Orthorhombic Ca2Ag from first principles

The starting structure is a guess, made by putting other elements into another crystal's structure, and relaxing or resizing it with learned potentials.

How was it computed?
We optimised the atoms and lattice with plane-wave r2SCAN in our DFT code, keeping the symmetry. We then ran the hybrid HSE06 (our DFT code) on the result. For comparison we relaxed it with PBEsol (our DFT code) and the machine-learned potential PET-OMAD-S.

Computing times, on virtual CPUs of a shared AMD EPYC server
Method | k-points | One run
r2SCAN (our DFT code) | 5×7×2 | 1.7 min on 1 CPU
r2SCAN (VASP) | 5×7×2 | not given
PBEsol (our DFT code) | 5×7×2 | 58 s on 1 CPU
OFR2 (VASP) | 5×7×2 | not given
MVS (VASP) | 5×7×2 | not given
r2SCAN+SOC (our DFT code) | 5×7×2 | 1.8 min on 6 CPUs
HSE06 (our DFT code) | 5×7×2 | 1.9 min on 6 CPUs
PET-OMAD-S | n/a | under 1 s on 1 CPU
One run is the wall time to compute the 12-atom cell from scratch, at fixed geometry with those k-points, plus any analysis of its bands, orbitals and charges, which differs between methods.

HSE06 tends to make a metal's bands too wide and its moments too large, so a GGA is often nearer to measurement. The density of states is a broadened average over interpolated bands, and can be 20% or more from the value at the Fermi level itself.

What does the calculation predict?
Formation energy (eV/atom): r2SCAN gives −0.204, PBEsol gives −0.205, PET-OMAD-S gives −0.197
Volume per atom (Å³): r2SCAN gives 33.17, PBEsol gives 31.82, PET-OMAD-S gives 31.86
Bulk modulus (GPa): PBEsol gives 26, PET-OMAD-S gives 25
Density of states within 0.4 eV of E_F (states/eV per atom): r2SCAN gives 0.74, HSE06 gives 0.63, PBEsol gives 0.80
Shear modulus (GPa): PBEsol gives 11, PET-OMAD-S gives 12
Debye temperature from elasticity (K): PBEsol gives 196, PET-OMAD-S gives 202
Highest phonon at Γ (cm⁻¹): PBEsol gives 169, PET-OMAD-S gives 166

It has no band gap in r2SCAN. It has none in HSE06 either.

What is known of its stability?
At 0 K, PBEsol finds no imaginary vibration at the zone centre.

Where are the atoms?
data_Ca2Ag
_symmetry_space_group_name_H-M 'Pnma'
_symmetry_Int_Tables_number 62
_cell_length_a 6.201
_cell_length_b 4.394
_cell_length_c 14.609
_cell_angle_alpha 90
_cell_angle_beta 90
_cell_angle_gamma 90
loop_
_atom_site_label
_atom_site_fract_x
_atom_site_fract_y
_atom_site_fract_z
Ca1 0.1298 0.25 0.9046
Ca2 0.368 0.25 0.1675
Ag1 0.1356 0.25 0.519